Relaxed point defects in CdCN2 (R-3m)

Each is one defect in a periodic cell, named by the atoms that it adds and removes. Nearby atoms may have rearranged, and its site needn't be the most stable one. Unless it was free, the lattice is the bulk crystal's, which may come from another functional.

One interstitial Cl atom (C16Cd16ClN32, charge -1), loosely relaxed in r2SCAN:
65
Lattice="7.0954 -4.0965 -4.8493 0 8.193 -4.8493 7.0954 4.0965 4.8493" pbc="T T T"
Cl 8.826 5.144 -8.171
C 5.421 3.126 -7.272
N 7.104 -0.055 -6.061
N 3.512 6.158 -6.069
N 5.355 3.087 -6.048
N 8.87 2.931 -5.902
N 6.978 6.209 -5.865
N 10.757 6.208 -5.894
Cd 8.867 5.117 -5.109
Cd 7.101 2.011 -4.808
Cd 10.64 2.011 -4.803
Cd 5.292 5.138 -4.798
Cd 12.445 5.136 -4.8
Cd 7.061 8.21 -4.798
Cd 10.677 8.204 -4.808
N 8.874 0.882 -3.654
N 5.284 1.167 -3.666
N 3.641 4.006 -3.667
N 7.145 4.114 -3.679
N 10.601 4.118 -3.686
N 8.876 7.127 -3.678
N 12.556 7.247 -3.651
N 5.188 7.251 -3.64
N 6.455 -1.598 -3.372
N 1.834 6.46 -3.431
C 7.139 4.115 -2.463
C 10.603 4.117 -2.469
C 8.873 7.121 -2.462
C 8.869 0.919 -2.425
C 5.277 1.1 -2.443
C 3.588 4.027 -2.443
C 5.227 7.222 -2.413
C 1.8 6.698 -2.258
C 6.675 -1.773 -2.213
N 1.784 1.011 -1.301
N 5.272 1.036 -1.213
N 8.865 0.983 -1.2
N 12.472 1.043 -1.205
N 3.541 4.049 -1.213
N 7.14 4.121 -1.225
N 10.597 4.12 -1.232
N 8.867 7.106 -1.224
N 5.292 7.179 -1.189
N 7.135 10.253 -1.212
Cd 5.449 3.141 -0.117
Cd 8.87 3.053 -0.071
Cd 12.285 3.147 -0.115
Cd 7.079 6.152 -0.064
Cd 10.661 6.151 -0.071
Cd 8.873 9.06 -0.114
Cd 3.521 -0.004 -0.03
Cd 1.778 3.061 -0.042
N 8.869 5.123 1.096
N 7.218 2.02 1.183
N 10.525 2.015 1.175
N 5.36 5.244 1.189
N 7.016 8.113 1.183
N 4.162 2.411 1.43
C 8.875 5.114 2.319
C 7.175 2.042 2.407
C 10.568 2.04 2.401
C 5.37 5.19 2.413
C 7.063 8.126 2.407
C 3.951 2.283 2.6
Cd 7.117 4.086 4.792

One interstitial Cl atom (C16Cd16ClN32, charge +1), relaxed in r2SCAN:
65
Lattice="7.0954 -4.0965 -4.8493 0 8.193 -4.8493 7.0954 4.0965 4.8493" pbc="T T T"
C 8.854 3.091 -7.258
N 7.093 -0.026 -6.06
N 5.328 3.129 -6.115
N 3.402 6.215 -6.077
N 7.255 6.214 -6.079
N 8.833 3.095 -6.024
N 10.674 6.125 -6.042
Cd 5.325 5.432 -5.364
Cd 7.096 2.012 -4.911
Cd 10.631 2.101 -4.81
Cd 8.931 5.15 -4.847
Cd 8.799 -1.041 -4.736
N 7.066 -2.09 -3.678
N 5.333 0.965 -3.703
N 10.676 4.111 -3.669
N 12.426 7.15 -3.726
N 5.329 7.257 -3.744
N 8.82 1.038 -3.614
N 1.782 7.184 -3.637
N 8.882 7.182 -3.638
N 3.253 4.003 -3.452
Cl 5.338 4.025 -3.367
N 7.408 4 -3.447
C 7.168 -2.036 -2.462
C 5.331 1.026 -2.472
C 5.328 7.182 -2.512
C 12.425 7.174 -2.501
C 1.811 1.049 -2.381
C 8.852 1.046 -2.387
C 10.673 4.09 -2.437
C 8.901 7.187 -2.41
C 3.22 4.075 -2.209
C 7.448 4.075 -2.204
N 5.326 7.117 -1.283
N 8.893 1.049 -1.155
N 12.424 1.014 -1.236
N 5.33 1.102 -1.244
N 10.663 4.075 -1.211
N 8.92 7.191 -1.177
N 7.075 10.22 -1.195
N 1.767 1.049 -1.15
N 3.372 4.137 -1.01
N 7.295 4.142 -1.007
Cd 12.427 3.047 -0.06
Cd 10.659 6.111 -0.063
Cd 10.656 -0.026 -0.045
Cd 3.529 0.079 0.012
Cd 7.132 0.083 0.017
Cd 5.332 3.091 0.032
Cd 7.126 6.197 0.038
Cd 5.328 9.18 -0.046
Cd 8.821 9.245 0
Cd 8.962 3.056 0.119
N 10.696 2.005 1.174
N 3.567 2.086 1.2
N 7.096 2.087 1.198
N 5.332 5.144 1.152
N 8.942 5.139 1.24
N 7.078 8.208 1.181
C 3.576 2.054 2.428
C 7.082 2.054 2.426
C 10.59 2.061 2.39
C 5.331 5.125 2.384
C 7.082 8.185 2.412
Cd 7.098 4.067 4.801

One interstitial Cl atom (C16Cd16ClN32, atomic moments summing to 0.8 μB), loosely relaxed in r2SCAN:
65
Lattice="7.0954 -4.0965 -4.8493 0 8.193 -4.8493 7.0954 4.0965 4.8493" pbc="T T T"
C 8.847 3.118 -7.29
C 7.151 6.135 -7.28
N 5.328 3.043 -6.15
N 8.834 3.101 -6.061
N 10.689 6.163 -6.086
N 7.071 0.038 -6.05
N 3.472 6.152 -6.048
N 7.186 6.154 -6.047
Cd 5.329 5.307 -5.134
Cd 9.007 5.203 -4.905
Cd 8.814 -1.011 -4.755
Cd 3.586 2.115 -4.806
Cd 7.074 2.115 -4.806
Cd 10.619 2.105 -4.818
N 12.426 7.196 -3.757
N 7.114 -2.069 -3.653
N 5.332 0.781 -3.66
N 10.827 4.099 -3.652
N 1.768 7.239 -3.672
N 5.33 7.205 -3.724
N 8.896 7.242 -3.669
N 8.783 1.032 -3.628
Cl 5.331 3.683 -3.317
N 2.609 3.979 -3.337
N 8.051 3.978 -3.336
C 5.329 7.163 -2.49
C 12.425 7.157 -2.529
C 5.331 0.868 -2.44
C 1.829 1.057 -2.402
C 8.833 1.056 -2.403
C 10.761 4.114 -2.422
C 14.091 4.114 -2.423
C 8.909 7.218 -2.438
C 10.605 10.229 -2.432
C 2.982 4.119 -2.198
C 7.679 4.118 -2.196
N 5.328 7.14 -1.265
N 5.33 1.008 -1.213
N 12.425 1.034 -1.228
N 1.772 1.073 -1.172
N 8.89 1.072 -1.173
N 10.686 4.135 -1.2
N 8.92 7.202 -1.209
N 7.066 10.258 -1.237
N 3.395 4.172 -1.027
N 7.266 4.171 -1.025
Cd 5.331 3.142 -0.174
Cd 10.659 0.019 -0.058
Cd 12.425 3.015 -0.065
Cd 5.328 9.229 -0.083
Cd 8.752 9.296 -0.055
Cd 3.547 0.057 0.002
Cd 7.115 0.056 0.001
Cd 7.138 6.2 0.028
Cd 8.943 3.086 0.092
N 10.644 2.025 1.195
N 3.611 2.103 1.157
N 7.053 2.101 1.157
N 5.332 5.123 1.162
N 8.976 5.129 1.222
N 6.93 8.196 1.196
C 3.604 2.079 2.379
C 7.059 2.077 2.379
C 5.331 5.128 2.385
Cd 7.098 4.117 4.793
